Relaxed structures: I41md NbAs(001) on P4/nmm BiOF(001)

5 cells of NbAs(001) on 4 of BiOF(001), with [120] along [100]; the film is strained by −3.4% and −3.4% in the plane and +3.8% along its normal. The learned potential PET-MAD placed the film on the substrate, for up to three pairs of terminations. DFT then relaxed up to 6 Å on each side of the interface, with the rest of the substrate held and the rest of the film rigid, and the same atoms of each slab alone.

The interface (20 As, 24 Bi, 24 F, 20 Nb and 24 O atoms), relaxed in r2SCAN+rVV10:
112
Lattice="7.4578 0 0 0 7.4578 0 0 0 43.2" pbc="T T F"
F 2.001 0.173 6.921
F 5.73 0.173 6.921
F 2.001 3.902 6.921
F 5.73 3.902 6.921
Bi 3.627 1.746 7.745
Bi 7.356 1.746 7.745
Bi 3.627 5.475 7.745
Bi 7.356 5.475 7.745
O 1.844 1.847 9.053
O 5.573 1.847 9.053
O 3.713 3.707 9.052
O 7.442 3.707 9.052
O 1.844 5.576 9.053
O 5.573 5.576 9.053
O 3.713 7.436 9.052
O 7.442 7.436 9.052
Bi 1.819 3.669 10.341
Bi 5.548 3.669 10.341
Bi 1.819 7.398 10.341
Bi 5.548 7.398 10.341
F 0.049 1.938 11.214
F 3.778 1.938 11.214
F 0.049 5.666 11.214
F 3.778 5.666 11.214
F 1.864 0 13.094
F 5.593 0 13.094
F 1.864 3.729 13.094
F 5.593 3.729 13.094
Bi 0 1.864 13.944
Bi 3.729 1.864 13.944
Bi 0 5.593 13.944
Bi 3.729 5.593 13.944
O 0 0 15.242
O 3.729 0 15.242
O 1.864 1.864 15.242
O 5.593 1.864 15.242
O 0 3.729 15.242
O 3.729 3.729 15.242
O 1.864 5.593 15.242
O 5.593 5.593 15.242
Bi 1.864 0 16.539
Bi 5.593 0 16.539
Bi 1.864 3.729 16.539
Bi 5.593 3.729 16.539
F 0 1.864 17.389
F 3.729 1.864 17.389
F 0 5.593 17.389
F 3.729 5.593 17.389
F 1.772 3.73 19.222
F 5.541 7.451 19.212
F 1.957 0.017 19.344
F 5.742 3.733 19.333
Bi 3.803 1.857 20.13
Bi 7.447 1.905 20.145
Bi 7.451 5.488 20.139
Bi 3.816 5.552 20.134
O 3.655 3.713 21.332
O 5.617 1.732 21.363
O 0.147 3.7 21.405
O 5.633 5.685 21.37
O 1.926 1.801 21.516
O 1.899 5.609 21.503
O 3.733 7.43 21.498
O 0.081 7.454 21.52
Bi 1.933 3.707 22.591
Bi 5.643 7.438 22.587
Bi 1.898 7.433 22.673
Bi 5.673 3.632 24.326
F 1.107 1.685 24.711
F 0.195 6.589 24.681
F 3.612 0.71 24.789
F 2.754 5.703 24.811
Nb 2.016 7.316 26.217
Nb 4.914 1.477 26.309
Nb 0.418 2.859 26.314
Nb 3.532 4.398 26.349
Nb 6.524 5.775 26.286
As 7.178 0.63 27.321
As 2.699 2.161 27.338
As 4.291 6.614 27.347
As 1.248 5.086 27.351
As 5.71 3.626 27.462
Nb 3.481 0.643 29.327
Nb 1.982 3.62 29.347
Nb 0.483 6.602 29.331
Nb 6.475 2.116 29.366
Nb 4.952 5.124 29.375
As 1.249 1.372 30.404
As 4.222 2.869 30.412
As 7.204 4.37 30.413
As 2.716 5.87 30.404
As 5.712 7.353 30.413
Nb 7.205 0.636 32.402
Nb 2.73 2.128 32.402
Nb 5.713 3.619 32.402
Nb 1.239 5.111 32.402
Nb 4.222 6.602 32.402
As 4.967 1.38 33.443
As 0.493 2.872 33.443
As 3.476 4.363 33.443
As 6.459 5.855 33.443
As 1.984 7.346 33.443
Nb 1.236 1.379 35.442
Nb 4.219 2.87 35.442
Nb 7.202 4.362 35.442
Nb 2.728 5.854 35.442
Nb 5.711 7.345 35.442
As 3.471 0.632 36.462
As 6.454 2.124 36.462
As 1.979 3.615 36.462
As 4.963 5.107 36.462
As 0.488 6.599 36.462

The strained slab of I41md NbAs(001) alone (20 As and 20 Nb atoms), relaxed in r2SCAN+rVV10:
40
Lattice="7.4578 0 0 0 7.4578 0 0 0 23.04" pbc="T T F"
Nb 5.093 1.289 6.444
Nb 0.618 2.78 6.444
Nb 3.602 4.272 6.444
Nb 6.585 5.763 6.444
Nb 2.11 7.255 6.444
As 7.33 0.543 7.402
As 2.856 2.034 7.402
As 5.839 3.526 7.402
As 1.364 5.017 7.402
As 4.347 6.509 7.402
Nb 3.602 0.543 9.388
Nb 6.585 2.034 9.388
Nb 2.11 3.526 9.388
Nb 5.093 5.017 9.388
Nb 0.619 6.509 9.388
As 1.364 1.289 10.45
As 4.347 2.78 10.45
As 7.33 4.272 10.45
As 2.856 5.763 10.45
As 5.839 7.255 10.45
Nb 7.33 0.543 12.437
Nb 2.856 2.035 12.437
Nb 5.839 3.526 12.437
Nb 1.364 5.018 12.437
Nb 4.347 6.509 12.437
As 5.093 1.287 13.478
As 0.618 2.779 13.478
As 3.601 4.27 13.478
As 6.584 5.762 13.478
As 2.11 7.253 13.478
Nb 1.362 1.286 15.476
Nb 4.345 2.777 15.476
Nb 7.328 4.269 15.476
Nb 2.853 5.761 15.476
Nb 5.836 7.252 15.476
As 3.597 0.539 16.496
As 6.58 2.031 16.496
As 2.105 3.522 16.496
As 5.088 5.014 16.496
As 0.614 6.506 16.496
